Relaxed crystal structures

RhTe2 (Pa-3), relaxed in PBEsol:
{"group": "Pa-3", "cell": {"a": 6.428}, "sites": [["Rh", "4a", 0, 0, 0], ["Te", "8c", 0.3673, 0.3673, 0.3673]]}

K2Cu2Te5 (Cmcm), relaxed in r2SCAN:
{"group": "Cmcm", "cell": {"a": 11.405, "b": 7.818, "c": 12.086}, "sites": [["K", "8e", 0.2029, 0, 0], ["Cu", "8g", 0.1112, 0.4306, 0.25], ["Te", "4c", 0, 0.9635, 0.25], ["Te", "8f", 0, 0.3505, 0.0664], ["Te", "8g", 0.1944, 0.7407, 0.25]]}

CuTiTe2 (P21/m), relaxed in r2SCAN:
{"group": "P2_1/m", "cell": {"a": 6.938, "b": 3.992, "c": 7.186, "beta": 109.16}, "sites": [["Cu", "2e", 0.1017, 0.25, 0.096], ["Ti", "2e", 0.305, 0.25, 0.5065], ["Te", "2e", 0.5005, 0.25, 0.2302], ["Te", "2e", 0.9943, 0.25, 0.7116]]}
